Relaxed surfaces of NiTeTiO6 (P42nm)

Miller indices refer to the conventional cell with roughly a = 4.6 Å, c = 9.1 Å. A slab's termination, or an adsorbate's site, needn't be the most stable one. Unless it was free, the lattice is the bulk crystal's, which may come from another functional.

A (110) slab (16 Ni, 96 O, 16 Te and 16 Ti atoms), relaxed in r2SCAN+U:
144
Lattice="9.0044 0 0 0 13.1101 0 0 0 27.2212" pbc="T T F"
O 4.491 0 7.337
O 7.456 0 7.314
O 4.491 6.555 7.337
O 7.456 6.555 7.314
O 1.606 0 7.369
O 1.606 6.555 7.369
Ti 6.128 0 8.347
Ti 6.128 6.555 8.347
Te 3.024 0 8.534
O 6.112 2.048 8.545
O 6.112 4.508 8.546
Te 3.024 6.555 8.534
O 6.112 8.603 8.545
O 6.112 11.063 8.546
Ni 0.015 0 8.574
O 2.931 2.014 8.577
O 8.982 2.073 8.573
O 2.931 4.541 8.577
O 8.982 4.483 8.573
Ni 0.015 6.555 8.574
O 2.931 8.569 8.577
O 8.982 8.628 8.573
O 8.982 11.038 8.573
O 2.931 11.096 8.577
Ni 4.514 3.278 8.817
Te 7.52 3.278 8.846
Ni 4.514 9.833 8.817
Te 7.52 9.833 8.846
Ti 1.602 3.277 8.891
Ti 1.602 9.833 8.891
O 4.403 0 9.841
O 4.403 6.555 9.841
O 1.602 0 9.97
O 7.449 0 9.959
O 1.602 6.555 9.97
O 7.449 6.555 9.959
O 1.561 3.278 10.716
O 7.454 3.277 10.696
O 1.561 9.833 10.716
O 7.454 9.832 10.696
O 4.453 3.277 10.814
O 4.453 9.832 10.814
Ti 1.525 0 11.842
Ni 4.456 0 11.834
Te 7.473 0 11.846
Ti 1.525 6.555 11.842
Ni 4.456 6.555 11.834
Te 7.473 6.555 11.846
O 8.96 1.23 11.947
O 6.063 1.311 11.919
O 6.063 5.244 11.919
O 8.96 5.324 11.947
O 8.96 7.785 11.947
O 6.063 7.866 11.919
O 6.063 11.799 11.919
O 8.96 11.879 11.947
O 2.912 1.361 11.976
O 2.913 5.194 11.976
O 2.912 7.916 11.976
O 2.913 11.749 11.976
Te 2.993 3.277 12.069
Ti 6.027 3.277 12.098
Ni 8.971 3.277 12.071
Te 2.993 9.833 12.069
Ti 6.027 9.832 12.098
Ni 8.971 9.832 12.071
O 1.562 3.278 13.304
O 4.483 3.277 13.283
O 1.562 9.833 13.304
O 4.483 9.832 13.283
O 7.391 3.278 13.393
O 7.391 9.833 13.393
O 7.391 0 13.828
O 7.391 6.555 13.828
O 1.562 0 13.917
O 4.482 0 13.937
O 1.562 6.555 13.917
O 4.482 6.555 13.937
Ti 6.027 0.001 15.123
Ni 8.971 0 15.15
Ti 6.027 6.556 15.123
Ni 8.971 6.555 15.15
Te 2.993 0 15.152
O 2.912 1.916 15.244
O 2.912 4.639 15.245
Te 2.993 6.555 15.152
O 2.912 8.471 15.244
O 2.912 11.194 15.245
O 6.064 1.967 15.302
O 8.96 2.047 15.274
O 8.96 4.508 15.274
O 6.063 4.588 15.302
O 6.064 8.522 15.302
O 8.96 8.602 15.274
O 6.063 11.143 15.302
O 8.96 11.063 15.274
Ti 1.525 3.277 15.379
Ni 4.456 3.277 15.386
Te 7.473 3.278 15.374
Ti 1.525 9.832 15.379
Ni 4.456 9.832 15.386
Te 7.473 9.833 15.374
O 4.453 0 16.406
O 4.453 6.555 16.406
O 1.561 0 16.505
O 7.454 0 16.525
O 1.561 6.555 16.505
O 7.454 6.555 16.525
O 1.602 3.277 17.25
O 7.449 3.278 17.262
O 1.602 9.832 17.25
O 7.449 9.833 17.262
O 4.403 3.277 17.379
O 4.403 9.832 17.379
Ti 1.602 0 18.33
Ti 1.602 6.555 18.33
Ni 4.514 -0.001 18.404
Te 7.52 0 18.375
Ni 4.514 6.554 18.404
Te 7.52 6.555 18.375
O 8.982 1.205 18.648
O 2.932 1.263 18.644
Ni 0.015 3.277 18.647
O 2.931 5.291 18.643
O 8.983 5.35 18.648
O 2.932 7.818 18.644
O 8.982 7.76 18.648
Ni 0.015 9.833 18.647
O 2.931 11.846 18.643
O 8.983 11.905 18.648
O 6.112 1.23 18.675
Te 3.024 3.277 18.687
O 6.112 5.325 18.676
O 6.112 7.785 18.675
Te 3.024 9.832 18.687
O 6.112 11.88 18.676
Ti 6.129 3.277 18.874
Ti 6.129 9.832 18.874
O 1.607 3.278 19.851
O 4.492 3.278 19.883
O 7.456 3.277 19.907
O 1.607 9.833 19.851
O 4.492 9.833 19.883
O 7.456 9.832 19.907

A (100) slab (8 Ni, 48 O, 8 Te and 8 Ti atoms), relaxed in r2SCAN+U:
72
Lattice="4.6351 0 0 0 9.0044 0 0 0 32.824" pbc="T T F"
O 2.909 6.157 7.246
O 2.964 2.914 7.301
O 3.101 8.972 7.372
Ti 2.521 1.595 8.262
Ni 2.316 4.532 8.309
Te 2.372 7.524 8.355
O 1.265 8.92 9.018
O 1.283 2.958 9.137
O 1.281 6.108 9.165
O 3.722 1.567 9.724
O 3.63 7.432 9.746
O 3.744 4.481 9.777
Te 0.052 2.994 10.582
Ti 0.025 6.028 10.642
Ni 0.031 8.971 10.619
O 0.987 1.577 11.483
O 0.92 4.476 11.462
O 1.001 7.421 11.555
O 3.338 2.92 11.983
O 3.274 6.079 12.052
O 3.234 8.974 12.088
Ti 2.364 1.556 12.916
Ni 2.358 4.481 12.937
Te 2.346 7.496 12.946
O 1.422 6.079 13.848
O 1.472 8.982 13.792
O 1.392 2.92 13.863
O 3.746 1.578 14.34
O 3.705 7.427 14.321
O 3.795 4.472 14.392
Te 0.036 2.99 15.247
Ti 0.034 6.053 15.26
Ni 0.034 8.986 15.253
O 0.909 4.47 16.111
O 0.959 1.577 16.156
O 0.994 7.425 16.199
O 3.312 2.923 16.625
O 3.276 6.079 16.668
O 3.226 8.972 16.713
Ti 2.351 1.551 17.565
Ni 2.351 4.484 17.572
Te 2.353 7.492 17.578
O 1.478 8.974 18.432
O 1.387 2.925 18.503
O 1.428 6.08 18.484
O 3.739 1.576 18.976
O 3.79 4.48 19.032
O 3.71 7.423 18.961
Te 0.028 2.994 19.878
Ti 0.046 6.059 19.908
Ni 0.041 8.983 19.887
O 0.917 4.472 20.737
O 0.957 1.577 20.772
O 1.021 7.423 20.841
O 3.319 2.919 21.27
O 3.304 6.079 21.341
O 3.237 8.978 21.363
Ti 2.342 1.526 22.182
Ni 2.348 4.469 22.205
Te 2.369 7.497 22.242
O 1.426 8.983 23.047
O 1.312 2.93 23.078
O 1.403 6.07 23.099
O 3.597 1.606 23.659
O 3.6 7.459 23.687
O 3.582 4.419 23.806
Ni 4.633 0.03 24.515
Te 0.054 3.022 24.469
Ti 0.203 6.097 24.562
O 0.784 4.469 25.451
O 0.646 7.416 25.523
O 0.591 1.655 25.578

A (210) slab (12 Ni, 72 O, 12 Te and 12 Ti atoms), relaxed in r2SCAN+U with the first 45 atoms held:
108
Lattice="9.0044 0 0 0 10.3644 0 0 0 27.8013" pbc="T T F"
O 1.583 5.809 11.542
O 4.477 5.831 11.608
Ti 1.554 9.328 11.735
Ni 4.488 9.328 11.735
Te 7.497 9.328 11.735
O 1.583 2.483 11.927
O 4.477 2.461 11.861
O 7.43 2.498 11.974
O 6.085 8.099 12.144
O 8.98 8.165 12.122
O 2.928 8.053 12.16
Te 2.995 6.219 12.771
Ti 6.056 6.219 12.771
Ni 8.99 6.219 12.771
O 6.085 4.339 13.398
O 8.98 4.273 13.42
O 2.928 4.385 13.382
O 7.43 9.939 13.569
O 1.583 9.955 13.615
O 4.477 9.977 13.681
Ti 1.554 3.109 13.808
Ni 4.488 3.109 13.808
Te 7.497 3.109 13.808
O 4.477 6.606 13.934
O 1.583 6.628 14
O 7.43 6.644 14.046
O 2.928 1.834 14.233
O 6.085 1.88 14.217
O 8.98 1.946 14.195
Te 2.995 0 14.844
Ti 6.056 0 14.844
Ni 8.99 0 14.844
O 8.98 8.418 15.493
O 2.928 8.53 15.455
O 6.085 8.484 15.471
O 7.43 3.721 15.642
O 1.583 3.736 15.688
O 4.477 3.758 15.754
Ti 1.554 7.255 15.88
Ni 4.488 7.255 15.88
Te 7.497 7.255 15.88
O 4.477 0.388 16.007
O 1.583 0.41 16.073
O 7.43 0.425 16.119
O 8.98 6.092 16.268
O 4.498 8.095 7.423
O 1.667 8.381 7.388
O 7.431 8.384 7.405
Ti 6.138 8.217 8.47
Te 3.025 8.215 8.614
Ni 0.035 8.36 8.618
O 2.936 6.33 9.021
O 6.151 6.316 8.975
O 8.983 6.286 9.016
O 7.474 1.607 9.478
O 1.663 1.678 9.493
O 4.509 1.663 9.502
Ni 4.551 5.215 9.696
Te 7.551 5.224 9.702
O 6.145 3.985 9.806
Ti 1.611 5.148 9.826
O 4.422 8.739 9.79
O 0.016 4.009 9.896
O 2.973 3.988 9.946
O 1.604 8.611 9.891
O 7.454 8.701 9.9
Ti 6.155 1.926 10.501
Ni 0.038 2.01 10.664
Te 3.048 1.995 10.674
O 6.072 0.144 11.34
O 9 0.1 11.359
O 2.938 0.182 11.354
O 7.47 5.827 11.449
O 6.065 6.007 16.231
O 2.947 5.947 16.259
Te 3.001 4.153 16.913
Ti 6.047 4.227 16.902
Ni 8.987 4.168 16.9
O 2.928 2.327 17.621
O 6.116 2.321 17.664
O 8.957 2.273 17.707
O 1.615 7.839 17.698
O 7.442 7.863 17.684
O 4.418 7.925 17.794
Ti 1.617 0.922 17.854
Te 7.516 1.039 17.876
Ni 4.526 1.065 17.893
O 1.58 4.54 18.123
O 4.492 4.517 18.084
O 7.44 4.62 18.15
O 2.957 10.279 18.438
O 8.997 10.314 18.424
O 6.105 10.356 18.53
Ni 0.019 8.252 19.049
Te 3.037 8.197 19.086
Ti 6.135 8.323 19.254
O 2.982 6.388 19.726
O 6.108 6.402 19.751
O 8.951 6.388 19.881
Ti 1.628 4.954 19.996
Ni 4.553 5.119 20.048
Te 7.539 5.127 19.987
O 1.621 8.724 20.136
O 4.497 8.704 20.182
O 7.465 8.751 20.194
O 8.993 3.998 20.47
O 2.92 4.06 20.631
O 6.192 4.073 20.687
